Relaxed point defects in AgCdGaTe3 (Cm)

Each is one defect in a periodic cell, named by the atoms that it adds and removes. Nearby atoms may have rearranged, and its site needn't be the most stable one. Unless it was free, the lattice is the bulk crystal's, which may come from another functional.

One Te vacancy (Ag8Cd8Ga8Te23, charge +2), relaxed in r2SCAN+rVV10:
47
Lattice="2.7616 8.8544 -5.807 2.7616 -8.8544 -5.807 -12.0628 0 -5.7218" pbc="T T T"
Cd -3.337 -0.007 -15.489
Te -3.347 -2.259 -13.902
Te -3.336 2.25 -13.908
Ga -5.962 -2.237 -13.639
Ga -5.949 2.23 -13.637
Ga 1.828 0.002 -13.068
Te -6.622 -0.002 -12.27
Te -6.647 -4.44 -12.249
Te -6.641 4.429 -12.245
Ag -9.263 -0.002 -11.578
Ag -9.288 -4.423 -11.526
Ag -1.933 -2.286 -11.502
Ag -1.931 2.289 -11.506
Ag -9.28 4.419 -11.522
Te -9.953 -6.641 -10.087
Te -2.598 -4.536 -10.063
Te -9.964 -2.196 -10.115
Te -2.545 0.002 -10.139
Te -9.961 2.192 -10.115
Te -2.603 4.534 -10.062
Te -9.958 6.638 -10.092
Cd -5.306 -0.007 -9.787
Cd -5.382 -4.428 -9.737
Cd 2.119 -2.219 -9.704
Cd 2.127 2.212 -9.687
Cd -5.385 4.417 -9.726
Te 1.356 -4.431 -8.162
Te -6.127 -2.188 -8.223
Te 1.338 -0.006 -8.184
Te -6.124 2.173 -8.217
Te 1.358 4.427 -8.158
Ga -1.215 -4.417 -7.889
Ga -8.706 -2.28 -7.886
Ga -1.245 -0.001 -7.929
Ga -8.704 2.269 -7.885
Ga -1.213 4.412 -7.894
Te -9.355 -0.006 -6.562
Te -1.882 -2.201 -6.473
Te -1.875 2.198 -6.471
Te -2.001 -6.612 -6.42
Te -2.007 6.612 -6.434
Ag -4.5 -2.636 -6.142
Ag -4.493 2.632 -6.141
Ag -11.99 0 -5.721
Cd -0.629 -2.291 -3.938
Cd -0.624 2.287 -3.936
Te -1.358 0 -2.423

One Te vacancy (Ag8Cd8Ga8Te23, charge -2), loosely relaxed in r2SCAN+rVV10:
47
Lattice="2.7616 8.8544 -5.807 2.7616 -8.8544 -5.807 -12.0628 0 -5.7218" pbc="T T T"
Ag -6.496 -0.013 -17.227
Te -7.242 2.234 -15.855
Te -3.258 -2.05 -14.079
Te -3.248 2.005 -14.09
Ga -5.834 -2.205 -13.664
Ga -5.823 2.194 -13.673
Te -6.521 -4.448 -12.215
Te -6.585 0.002 -12.208
Te -6.526 4.425 -12.212
Ag -9.224 -4.486 -11.658
Ag -1.872 -2.369 -11.631
Ag -1.895 2.338 -11.643
Ag -9.224 4.48 -11.625
Te -2.524 -4.683 -10.163
Te -2.52 -0.01 -10.185
Te -2.539 4.634 -10.167
Te -9.938 -2.292 -10.117
Te 4.813 -2.238 -10.123
Te -9.927 2.27 -10.113
Cd 1.984 -2.186 -9.854
Cd 2.006 2.224 -9.785
Cd -5.289 0.008 -9.664
Cd -5.296 -4.471 -9.59
Cd -5.309 4.416 -9.579
Te 1.246 -4.391 -8.223
Te 1.241 -0.002 -8.177
Te 1.247 4.433 -8.195
Te -6.028 -2.202 -8.026
Te -6.015 2.171 -7.973
Ga -8.662 -2.191 -7.855
Ga -1.377 0.008 -7.852
Ga -8.651 2.169 -7.853
Ga -1.383 -4.435 -7.814
Ga -1.382 4.463 -7.824
Te -1.97 6.754 -6.617
Te -1.958 -6.687 -6.545
Te -9.402 -0.014 -6.457
Te -2.201 -2.159 -6.427
Te -2.179 2.181 -6.428
Ag 2.766 -0.011 -5.821
Ag -5.058 -1.469 -5.238
Ag -5.023 1.367 -5.072
Cd -7.329 -0.07 -4.359
Cd -0.675 -2.169 -3.957
Cd -0.662 2.196 -3.964
Ga -3.966 0.137 -2.881
Te -1.283 0.018 -2.32

One Te vacancy (Ag8Cd8Ga8Te23, charge +1, atomic moments summing to 0.6 μB), relaxed in r2SCAN+rVV10:
47
Lattice="2.7616 8.8544 -5.807 2.7616 -8.8544 -5.807 -12.0628 0 -5.7218" pbc="T T T"
Cd -3.339 -0.007 -15.488
Te -3.366 -2.257 -13.906
Te -3.36 2.248 -13.909
Ga -5.982 -2.226 -13.654
Ga -5.977 2.218 -13.656
Ga 2.221 -0.002 -12.351
Te -6.658 -4.45 -12.272
Te -6.637 -0.002 -12.25
Te -6.654 4.44 -12.268
Ag -9.296 -4.476 -11.504
Ag -1.931 -2.316 -11.511
Ag -1.929 2.311 -11.513
Ag -9.292 4.475 -11.5
Te 4.824 -2.165 -10.177
Te -2.51 -0.001 -10.162
Te 4.825 2.165 -10.176
Te -2.607 -4.547 -10.069
Te -9.945 -2.212 -10.137
Te -9.939 2.208 -10.136
Te -2.609 4.54 -10.068
Cd -5.382 -4.45 -9.76
Cd 2.034 -2.289 -9.769
Cd -5.261 -0.005 -9.792
Cd 2.037 2.287 -9.762
Cd -5.383 4.439 -9.752
Te 1.343 -0.003 -8.262
Te -6.105 -2.197 -8.24
Te -6.102 2.184 -8.234
Te 1.329 -4.439 -8.136
Te 1.33 4.44 -8.134
Ga -1.254 -4.418 -7.865
Ga -8.688 -2.272 -7.904
Ga -1.229 -0.002 -7.93
Ga -8.684 2.261 -7.902
Ga -1.253 4.415 -7.866
Te -9.334 -0.006 -6.564
Te -2.033 -6.537 -6.47
Te -1.863 -2.18 -6.475
Te -1.853 2.175 -6.475
Te -2.039 6.533 -6.475
Ag -4.478 -2.641 -6.146
Ag -4.469 2.633 -6.147
Ag 2.749 -0.003 -5.905
Cd -0.617 -2.288 -3.92
Cd -0.609 2.289 -3.918
Te -1.403 0.001 -2.529
Ag 0.038 0.002 -0.132

One Te vacancy (Ag8Cd8Ga8Te23, charge -1, atomic moments summing to 0.6 μB), loosely relaxed in r2SCAN+rVV10:
47
Lattice="2.7616 8.8544 -5.807 2.7616 -8.8544 -5.807 -12.0628 0 -5.7218" pbc="T T T"
Te -3.244 -2.078 -14.088
Te -3.237 2.072 -14.076
Ga -5.85 -2.178 -13.711
Ga -5.846 2.179 -13.704
Te -6.509 -4.385 -12.213
Te -6.577 0.002 -12.219
Te -6.493 4.392 -12.213
Ag -9.212 -4.438 -11.642
Ag -1.907 -2.35 -11.629
Ag -1.901 2.344 -11.62
Ag -9.194 4.428 -11.642
Ag -9.293 0.001 -11.535
Te -2.51 -4.664 -10.166
Te -2.528 -0.007 -10.191
Te -2.515 4.658 -10.169
Te -9.939 -2.266 -10.087
Te -9.934 2.268 -10.083
Cd 2.026 -2.184 -9.84
Cd 2.032 2.175 -9.831
Cd -5.271 -4.392 -9.595
Cd -5.286 -0.005 -9.635
Cd -5.27 4.38 -9.59
Te 1.261 -4.394 -8.218
Te 1.258 -0.008 -8.175
Te 1.27 4.382 -8.215
Te -5.996 -2.174 -7.934
Ga -1.361 -0.007 -7.861
Te -5.986 2.168 -7.928
Ga -1.362 -4.442 -7.829
Ga -8.628 -2.199 -7.847
Ga -8.621 2.214 -7.84
Ga -1.355 4.43 -7.838
Te -1.982 -6.72 -6.59
Te -1.99 6.711 -6.603
Te -2.191 -2.177 -6.44
Te -9.36 0.005 -6.445
Te -2.18 2.167 -6.44
Ag -5.041 -1.414 -5.092
Ag -5.038 1.406 -5.069
Te 2.083 -6.626 -4.386
Te 2.08 6.618 -4.391
Cd -7.459 -0.019 -4.22
Cd -0.689 -2.214 -3.981
Cd -0.681 2.212 -3.982
Ga -4.111 0.003 -2.783
Te -1.426 0.002 -2.428
Ag -0.011 -0.004 -0.03

One Ga vacancy (Ag8Cd8Ga7Te24, charge -3), relaxed in r2SCAN+rVV10:
47
Lattice="2.7616 8.8544 -5.807 2.7616 -8.8544 -5.807 -12.0628 0 -5.7218" pbc="T T T"
Te -3.308 -2.138 -13.966
Te -3.309 2.129 -13.967
Ga -5.903 -2.212 -13.697
Ga -5.904 2.209 -13.697
Te -6.589 -4.444 -12.23
Te -6.609 -0.002 -12.224
Te -6.593 4.441 -12.232
Ag -9.288 -4.494 -11.552
Ag -1.771 -2.266 -11.599
Ag -1.772 2.27 -11.602
Te 4.806 -2.143 -10.166
Te 4.806 2.147 -10.167
Te -2.526 -4.447 -10.098
Te -2.514 0 -10.145
Te -2.53 4.45 -10.099
Cd 1.965 -2.306 -9.836
Cd 1.965 2.302 -9.837
Cd -5.278 -4.482 -9.67
Cd -5.272 -0.004 -9.696
Cd -5.282 4.473 -9.671
Te 1.313 -0.001 -8.256
Te 1.299 -4.461 -8.18
Te 1.295 4.456 -8.182
Te -6.08 -2.227 -8.14
Te -6.08 2.22 -8.14
Ga -8.687 -2.191 -7.863
Ga -1.281 -0.001 -7.856
Ga -8.687 2.188 -7.863
Ga -1.319 -4.455 -7.776
Ga -1.323 4.451 -7.777
Te -1.913 -6.666 -6.549
Te -1.913 6.662 -6.548
Te -1.962 -2.189 -6.44
Te -9.405 -0.002 -6.431
Te -1.965 2.187 -6.439
Ag 2.74 0 -5.866
Ag 2.77 4.498 -5.832
Ag -4.683 -2.049 -5.725
Ag -4.688 2.051 -5.72
Te 2.081 -2.24 -4.377
Te 2.083 2.241 -4.377
Cd -7.803 -0.005 -4.056
Te -5.113 -0.002 -4.007
Cd -0.693 -2.048 -3.825
Cd -0.691 2.045 -3.827
Te -1.777 0 -2.383
Ag -0.078 0.002 -0.257

One Ga vacancy (Ag8Cd8Ga7Te24, charge -2, atomic moments summing to 0.7 μB), relaxed in r2SCAN+rVV10:
47
Lattice="2.7616 8.8544 -5.807 2.7616 -8.8544 -5.807 -12.0628 0 -5.7218" pbc="T T T"
Te -3.312 -2.166 -13.959
Te -3.308 2.142 -13.965
Ga -5.919 -2.207 -13.702
Ga -5.915 2.203 -13.702
Te -6.596 -4.433 -12.239
Te -6.616 -0.001 -12.233
Te -6.594 4.427 -12.237
Ag -1.785 -2.29 -11.592
Ag -1.786 2.279 -11.598
Ag -9.287 4.486 -11.552
Te 4.809 -2.151 -10.182
Te -2.515 -0.005 -10.153
Te 4.812 2.158 -10.182
Te -2.527 -4.494 -10.092
Te -2.525 4.488 -10.106
Cd 1.979 -2.29 -9.837
Cd 1.983 2.295 -9.83
Cd -5.296 -4.475 -9.682
Cd -5.278 -0.01 -9.715
Cd -5.289 4.457 -9.682
Te 1.32 0 -8.257
Te 1.305 -4.449 -8.189
Te 1.304 4.452 -8.183
Te -6.08 -2.224 -8.139
Te -6.083 2.204 -8.141
Ga -8.694 -2.197 -7.86
Ga -1.268 -0.002 -7.866
Ga -8.698 2.192 -7.863
Ga -1.302 -4.456 -7.763
Ga -1.305 4.459 -7.78
Te -1.93 6.662 -6.552
Te -1.922 -6.655 -6.535
Te -1.966 -2.184 -6.445
Te -9.392 -0.002 -6.426
Te -1.953 2.187 -6.448
Ag 2.74 0 -5.866
Ag 2.774 -4.478 -5.833
Ag -4.694 -2.029 -5.726
Ag -4.675 2.055 -5.738
Te 2.079 -2.233 -4.374
Te 2.079 2.237 -4.379
Cd -7.835 -0.019 -4.014
Te -5.105 0.015 -3.975
Cd -0.689 -2.053 -3.821
Cd -0.687 2.051 -3.821
Te -1.758 0 -2.373
Ag -0.063 0.002 -0.235

One interstitial Te atom (Ag8Cd8Ga8Te25, charge -2), loosely relaxed in r2SCAN+rVV10:
49
Lattice="2.7616 8.8544 -5.807 2.7616 -8.8544 -5.807 -12.0628 0 -5.7218" pbc="T T T"
Te -7.099 2.194 -15.661
Ga -5.919 -2.599 -13.958
Te -3.364 2.242 -14
Ga -5.9 1.766 -13.339
Te -6.622 5.027 -12.726
Te -6.752 -4.52 -12.3
Te -6.309 -0.701 -12.345
Ag -8.886 0.174 -11.823
Ag -1.945 -2.286 -11.689
Ag -1.873 2.119 -11.694
Ag -9.108 4.312 -11.726
Ag 5.478 0.042 -11.547
Ag -9.367 -4.389 -11.33
Te -6.34 2.297 -10.853
Cd -5.124 4.771 -10.357
Te -2.366 4.421 -10.25
Te -2.5 -0.045 -10.136
Te -9.888 2.195 -10.057
Te -2.602 -4.389 -10.018
Cd 2.194 2.214 -9.864
Cd -5.447 -4.336 -9.776
Cd 2.117 -2.286 -9.663
Cd -5.402 8.824 -9.663
Cd -5.139 0.361 -9.274
Te -6.126 -2.032 -8.267
Te 1.414 0.045 -8.26
Te 1.344 4.382 -8.268
Te -6.039 6.43 -8.319
Te 1.32 -4.475 -8.086
Ga -8.759 -1.728 -8.108
Ga -1.171 0.019 -7.925
Ga -1.251 4.442 -7.928
Ga -1.28 -4.365 -7.829
Ga -8.557 2.234 -7.759
Te -6.009 2.46 -7.475
Te -1.944 -6.653 -6.502
Te -1.88 2.221 -6.465
Te -1.917 -2.128 -6.44
Te -9.442 0.166 -6.411
Te -1.971 6.578 -6.415
Ag -4.64 -2.162 -5.945
Ag -4.364 2.155 -5.266
Te 2.055 -1.912 -4.643
Te 2.033 6.487 -4.599
Te -5.35 -0.125 -4.219
Cd -0.608 -2.191 -3.892
Cd -0.56 2.213 -3.894
Te -1.448 0.007 -2.343
Ga -4.035 -0.066 -2.026

One interstitial Te atom (Ag8Cd8Ga8Te25, charge -1, atomic moments summing to 0.6 μB), loosely relaxed in r2SCAN+rVV10:
49
Lattice="2.7616 8.8544 -5.807 2.7616 -8.8544 -5.807 -12.0628 0 -5.7218" pbc="T T T"
Te -7.061 2.251 -15.666
Ga -5.953 -2.509 -13.888
Te -3.371 2.173 -13.941
Ga -5.944 2.228 -13.227
Te -6.591 -0.438 -12.502
Te -6.556 4.885 -12.488
Te -6.713 -4.468 -12.227
Ag -1.783 -2.293 -11.697
Ag -9.172 0.11 -11.706
Ag -1.835 2.273 -11.676
Ag -9.136 4.325 -11.695
Ag 5.299 0.03 -11.478
Te -6.07 2.26 -10.255
Te -2.264 4.566 -10.258
Te -2.281 -0.01 -10.238
Te -2.639 -4.315 -10.055
Cd -5.016 -0.357 -10.146
Cd -5 4.803 -10.089
Te -9.876 2.216 -10.049
Cd 2.251 2.249 -9.898
Cd -5.45 -4.449 -9.668
Cd 2.075 -2.23 -9.7
Cd -5.419 8.805 -9.716
Te -6.079 -2.111 -8.25
Te 1.403 0.09 -8.291
Te 1.419 4.395 -8.276
Te 1.332 -4.442 -8.162
Te -6.077 6.501 -8.194
Ga -8.708 -1.88 -8.06
Ga -1.257 -4.38 -7.896
Ga -1.17 0.018 -7.919
Ga -1.158 4.461 -7.94
Ga -8.806 2.159 -7.661
Te -6.271 1.765 -7.455
Te -1.919 -6.611 -6.519
Te -1.874 -2.137 -6.477
Te -1.863 2.253 -6.52
Te -1.877 6.618 -6.498
Te -9.638 -0.009 -6.37
Ag -4.57 -1.998 -5.931
Ag 2.703 -4.428 -5.726
Ag -4.389 2.384 -5.516
Te 2.051 -2.053 -4.544
Te 2.011 6.464 -4.543
Te -5.361 0.065 -4.293
Cd -0.56 2.244 -3.96
Cd -0.649 -2.148 -3.889
Te -1.443 0.069 -2.366
Ga -4.035 0.012 -2.094

One interstitial Ga atom (Ag8Cd8Ga9Te24, charge +3), loosely relaxed in r2SCAN+rVV10:
49
Lattice="2.7616 8.8544 -5.807 2.7616 -8.8544 -5.807 -12.0628 0 -5.7218" pbc="T T T"
Te -3.378 -2.167 -14.027
Te -3.331 2.202 -13.887
Ga -5.933 2.14 -13.706
Ga -5.994 -2.218 -13.599
Te -6.674 4.421 -12.427
Te -6.64 -4.439 -12.226
Te -6.652 -0.005 -12.225
Ag -1.824 -2.282 -11.659
Ag -9.296 -4.432 -11.509
Ag -1.947 2.309 -11.475
Ag -9.254 4.407 -11.483
Te -2.51 -0.044 -10.198
Te -2.653 -4.417 -10.059
Te -9.977 -2.191 -10.104
Te -9.979 2.198 -10.067
Te -9.956 6.632 -10.071
Cd -5.714 4.409 -9.877
Te -2.716 4.438 -9.878
Cd -5.272 -0.131 -9.76
Cd 2.079 2.188 -9.757
Cd -5.467 -4.437 -9.675
Cd 2.123 -2.181 -9.654
Te 1.332 -4.415 -8.158
Te 1.27 0.021 -8.151
Te -6.144 2.148 -8.209
Te 1.457 4.437 -8.177
Te -6.082 -2.218 -8.079
Ga -1.244 -4.422 -7.86
Ga -8.678 -2.153 -7.888
Ga -1.315 -0.115 -7.904
Ga -8.763 2.193 -7.795
Ga -1.076 4.433 -7.826
Ga -4.152 4.437 -7.251
Te -1.864 2.188 -6.457
Te -1.857 6.678 -6.454
Te -2.04 -6.572 -6.447
Te -2.029 -2.271 -6.442
Te -9.417 -0.015 -6.413
Ag 2.753 0.013 -5.843
Ag -4.593 2.306 -5.845
Ag -4.696 -2.296 -5.674
Te 2.065 -6.674 -4.392
Te -5.268 0.056 -4.396
Cd -8.03 0.122 -3.954
Cd -0.667 -2.169 -3.948
Cd -0.66 2.214 -3.852
Te -1.491 -0.001 -2.35
Ga -4.078 0.124 -2.097
Ag -0.022 -0.024 -0.034

Te in place of one Ag atom (Ag7Cd8Ga8Te25, charge +3), relaxed in r2SCAN+rVV10:
48
Lattice="2.7616 8.8544 -5.807 2.7616 -8.8544 -5.807 -12.0628 0 -5.7218" pbc="T T T"
Te -3.286 -2.227 -13.957
Te -3.283 2.223 -13.96
Ga -5.827 -2.18 -13.553
Ga -5.827 2.184 -13.553
Te -6.575 -4.396 -12.231
Te -6.623 0.001 -12.229
Te -6.573 4.399 -12.227
Ag -9.24 -4.388 -11.634
Ag -1.888 -2.221 -11.567
Ag -1.886 2.229 -11.573
Ag -9.239 4.384 -11.639
Ag -9.283 0.002 -11.531
Te 5.422 0.002 -11.423
Te -2.544 -4.45 -10.14
Te -9.952 -2.234 -10.112
Te -2.543 0.004 -10.138
Te -9.952 2.235 -10.11
Te -2.537 4.451 -10.134
Cd -5.278 -4.414 -9.692
Cd 1.886 -2.203 -9.744
Cd -5.29 -0.006 -9.711
Cd 1.88 2.182 -9.745
Cd -5.272 4.412 -9.688
Te 1.296 -4.446 -8.187
Te -6.065 -2.21 -8.154
Te -6.058 2.206 -8.159
Te 1.298 4.428 -8.19
Te 1.319 -0.01 -8.143
Ga -1.302 -4.421 -7.897
Ga -8.64 -2.315 -7.902
Ga -1.286 -0.001 -7.897
Ga -8.634 2.322 -7.905
Ga -1.298 4.415 -7.89
Te -1.992 -6.632 -6.493
Te -1.98 -2.206 -6.495
Te -9.132 0.007 -6.51
Te -1.975 2.201 -6.487
Te -1.996 6.626 -6.489
Ag -4.637 -2.201 -5.808
Ag -4.634 2.201 -5.807
Te -5.288 0 -4.328
Te 1.999 -6.436 -4.242
Te 2.006 6.436 -4.248
Cd -0.647 -2.323 -4.018
Cd -0.649 2.299 -4.004
Cd -8.037 -0.006 -3.842
Te -1.522 -0.016 -2.555
Ga -4.137 -0.004 -2.034

Te in place of one Ag atom (Ag7Cd8Ga8Te25, charge +1), loosely relaxed in r2SCAN+rVV10:
48
Lattice="2.7616 8.8544 -5.807 2.7616 -8.8544 -5.807 -12.0628 0 -5.7218" pbc="T T T"
Te -6.334 0.004 -16.431
Te -3.352 -2.181 -13.94
Te -3.355 2.191 -13.934
Ga -5.908 -2.277 -13.482
Ga -5.912 2.291 -13.473
Te -6.551 -4.542 -12.17
Te -6.651 0.004 -12.214
Te -6.556 4.551 -12.16
Ag -9.242 -4.515 -11.645
Ag -1.853 -2.208 -11.612
Ag -1.847 2.207 -11.612
Te -2.501 -4.448 -10.183
Te -2.536 0 -10.157
Te -2.495 4.442 -10.175
Te 4.651 -2.426 -9.917
Te 4.653 2.433 -9.916
Cd 1.754 -2.219 -9.78
Cd 1.756 2.2 -9.78
Cd -5.224 -4.496 -9.661
Cd -5.289 -0.002 -9.728
Cd -5.217 4.498 -9.654
Te 1.306 -4.494 -8.229
Te -6.024 -2.245 -8.214
Te 1.283 -0.01 -8.157
Te -6.018 2.243 -8.214
Te 1.311 4.479 -8.232
Ga -8.604 -2.241 -7.959
Ga -8.598 2.249 -7.965
Ga -1.285 -4.449 -7.919
Ga -1.321 -0.007 -7.899
Ga -1.279 4.43 -7.911
Te -1.971 -6.689 -6.585
Te -9.185 0.008 -6.624
Te -1.974 6.669 -6.582
Te -1.972 -2.237 -6.527
Te -1.969 2.22 -6.521
Ag 2.813 4.519 -5.921
Ag -4.628 -2.188 -5.835
Ag 2.739 -0.001 -5.783
Ag -4.625 2.181 -5.834
Te 2.109 -2.306 -4.438
Te -5.372 -0.003 -4.381
Te 2.108 2.305 -4.441
Cd -0.681 -2.162 -4.024
Cd -8.143 0.007 -3.951
Cd -0.679 2.145 -4.015
Te -1.37 -0.013 -2.402
Ga -3.952 -0.012 -2.24

Te in place of one Ag atom (Ag7Cd8Ga8Te25, charge +2, atomic moments summing to 0.6 μB), loosely relaxed in r2SCAN+rVV10:
48
Lattice="2.7616 8.8544 -5.807 2.7616 -8.8544 -5.807 -12.0628 0 -5.7218" pbc="T T T"
Te -6.514 0.005 -16.664
Te -3.338 -2.18 -13.971
Te -3.336 2.182 -13.967
Ga -5.886 -2.247 -13.508
Ga -5.885 2.255 -13.505
Te -6.544 -4.499 -12.2
Te -6.642 0.002 -12.221
Te -6.547 4.504 -12.193
Ag -9.22 -4.486 -11.648
Ag -1.89 -2.215 -11.611
Ag -1.884 2.214 -11.609
Ag -9.225 4.484 -11.647
Ag -9.308 0.003 -11.505
Te -2.512 -4.455 -10.167
Te -9.928 -2.292 -10.153
Te -9.934 2.294 -10.151
Te -2.506 4.453 -10.163
Te -2.53 -0.001 -10.147
Te 4.656 -2.451 -9.955
Te 4.652 2.456 -9.949
Cd 1.77 -2.224 -9.752
Cd -5.241 -4.477 -9.675
Cd -5.28 -0.003 -9.728
Cd 1.765 2.201 -9.749
Cd -5.236 4.476 -9.672
Te 1.295 -4.487 -8.198
Te -6.013 -2.238 -8.197
Te -6.008 2.235 -8.2
Te 1.299 4.47 -8.199
Te 1.297 -0.013 -8.141
Ga -8.585 2.263 -7.953
Ga -1.297 -4.436 -7.903
Ga -8.589 -2.258 -7.948
Ga -1.306 -0.006 -7.894
Ga -1.291 4.428 -7.899
Te -9.189 0.005 -6.622
Te -1.991 -6.662 -6.543
Te -1.969 -2.221 -6.498
Te -1.961 2.211 -6.496
Te -1.996 6.652 -6.542
Ag -4.63 -2.177 -5.819
Ag -4.621 2.181 -5.825
Te -5.328 0.004 -4.342
Cd -0.636 -2.243 -4.013
Cd -8.116 0.001 -3.982
Cd -0.643 2.219 -4.002
Te -1.408 -0.015 -2.456
Ga -4.012 -0.006 -2.129

Te in place of one Ga atom (Ag8Cd8Ga7Te25, charge +1), loosely relaxed in r2SCAN+rVV10:
48
Lattice="2.7616 8.8544 -5.807 2.7616 -8.8544 -5.807 -12.0628 0 -5.7218" pbc="T T T"
Te -3.345 -2.224 -13.964
Te -3.349 2.218 -13.964
Ga -5.933 -2.196 -13.649
Ga -5.937 2.19 -13.647
Te -6.593 -4.419 -12.254
Te -6.59 4.416 -12.252
Te -6.614 -0.003 -12.227
Ag -1.975 -2.259 -11.587
Ag -1.976 2.262 -11.59
Ag -9.232 -4.431 -11.519
Ag -9.231 4.435 -11.529
Te -2.544 0.001 -10.16
Te -9.952 -6.642 -10.086
Te -2.59 -4.462 -10.092
Te -9.951 -2.205 -10.098
Te -9.943 2.206 -10.105
Te -2.585 4.462 -10.091
Te -9.952 6.639 -10.087
Cd -5.356 -4.43 -9.709
Cd 2.137 -2.277 -9.698
Cd -5.299 -0.001 -9.721
Cd 2.136 2.259 -9.695
Cd -5.351 4.421 -9.709
Te -6.087 -2.204 -8.16
Te 1.351 -0.009 -8.237
Te -6.085 2.199 -8.156
Te 1.32 -4.445 -8.115
Te 1.318 4.435 -8.122
Ga -1.273 -4.291 -7.89
Ga -8.679 -2.232 -7.857
Ga -1.233 -0.007 -7.945
Ga -8.679 2.23 -7.859
Ga -1.272 4.282 -7.886
Te -1.95 -2.128 -6.487
Te -9.356 -0.001 -6.453
Te -1.942 2.113 -6.486
Te -2.073 -6.241 -6.297
Te -2.072 6.226 -6.295
Ag 2.772 -0.003 -5.871
Ag -4.614 -2.266 -5.836
Ag -4.603 2.271 -5.837
Ag -12.012 -0.002 -5.736
Te -5.352 0.002 -4.445
Cd -0.641 -2.336 -3.996
Cd -0.631 2.331 -3.994
Cd -8.173 -0.002 -3.888
Te -1.254 -0.001 -2.463
Te -4.067 -0.003 -1.96

Ag in place of one Te atom (Ag9Cd8Ga8Te23, charge +1), relaxed in r2SCAN+rVV10:
48
Lattice="2.7616 8.8544 -5.807 2.7616 -8.8544 -5.807 -12.0628 0 -5.7218" pbc="T T T"
Te -3.271 -2.235 -13.879
Te -3.297 2.244 -13.918
Ga -5.908 -2.18 -13.682
Ga -5.915 2.194 -13.669
Te -6.589 -4.397 -12.254
Te -6.62 0.002 -12.254
Te -6.599 4.418 -12.26
Ag -1.865 2.34 -11.553
Ag -9.271 4.384 -11.58
Ag -9.245 -4.359 -11.533
Ag -1.799 -2.261 -11.492
Ag -9.283 -0.001 -11.529
Te -9.936 -6.601 -10.102
Te -2.583 -4.488 -10.052
Te -2.504 0.055 -10.15
Te -9.985 2.208 -10.06
Te -9.932 6.618 -10.114
Te -2.618 4.535 -9.981
Cd -5.264 -0.016 -9.776
Cd 2.122 2.184 -9.778
Cd -5.372 -8.832 -9.655
Cd -5.359 -4.414 -9.716
Cd 2.144 -2.245 -9.661
Cd -5.451 4.388 -9.699
Ag -2.981 7.298 -9.443
Te -6.127 -2.175 -8.183
Te 1.354 0.005 -8.177
Te -6.123 2.139 -8.171
Te 1.335 4.4 -8.213
Te 1.331 -4.448 -8.139
Ga -1.238 0.001 -7.9
Ga -1.255 -4.45 -7.835
Ga -8.719 -2.186 -7.831
Ga -8.714 2.216 -7.83
Ga -1.223 4.448 -7.731
Te -1.991 -6.633 -6.472
Te -1.869 -2.192 -6.442
Te -9.372 0.015 -6.392
Te -1.875 2.171 -6.414
Te -1.896 6.63 -6.373
Ag -4.507 2.576 -6.058
Ag -4.519 -2.495 -6.042
Ag 2.696 -8.839 -5.846
Te 2.046 -2.187 -4.324
Cd -0.707 -2.134 -3.823
Cd -0.662 2.151 -3.824
Te -1.671 0.019 -2.355
Ga -4.365 0.076 -2.373

Ag in place of one Te atom (Ag9Cd8Ga8Te23, charge +3), relaxed in r2SCAN+rVV10:
48
Lattice="2.7616 8.8544 -5.807 2.7616 -8.8544 -5.807 -12.0628 0 -5.7218" pbc="T T T"
Ag -5.248 -0.021 -14.955
Ga -5.846 -2.957 -13.924
Te -3.394 -2.169 -13.862
Te -3.377 2.177 -13.863
Ga -5.829 2.964 -13.916
Te -6.637 -4.631 -12.111
Te -6.635 4.636 -12.11
Ag -9.317 -4.62 -11.472
Ag -1.882 -2.228 -11.51
Ag -1.876 2.257 -11.509
Te -2.44 -4.465 -10.077
Te -9.951 -2.356 -10.066
Te 4.732 -2.102 -10.054
Te -2.528 0.013 -10.099
Te -9.947 2.342 -10.075
Te -2.454 4.484 -10.074
Te 4.751 2.066 -10.028
Cd -5.141 -4.491 -9.667
Cd 1.894 -2.282 -9.659
Cd 1.91 2.281 -9.666
Cd -5.154 4.492 -9.661
Cd -5.033 0.005 -9.012
Te 1.348 0.003 -8.162
Te 1.319 -4.489 -8.085
Te -6.087 -2.349 -8.097
Te -6.088 2.355 -8.088
Te 1.31 4.492 -8.107
Ga -8.668 -2.153 -7.86
Ga -1.235 0.003 -7.854
Ga -8.671 2.159 -7.863
Ga -1.269 -4.419 -7.789
Ga -1.275 4.421 -7.792
Te -9.306 0.002 -6.453
Te -1.993 -6.635 -6.419
Te -1.944 -2.192 -6.442
Te -1.939 2.196 -6.436
Te -1.996 6.636 -6.419
Ag -11.973 -0.018 -5.879
Ag -4.6 -2.175 -5.78
Ag -4.592 2.187 -5.773
Ag 2.744 4.591 -5.782
Ag 2.176 -0.011 -5.584
Te -5.225 0.005 -4.25
Cd -7.932 0.004 -3.98
Cd -0.671 -2.216 -3.923
Cd -0.665 2.228 -3.915
Te -1.448 0.003 -2.375
Ga -4.025 -0.001 -1.961
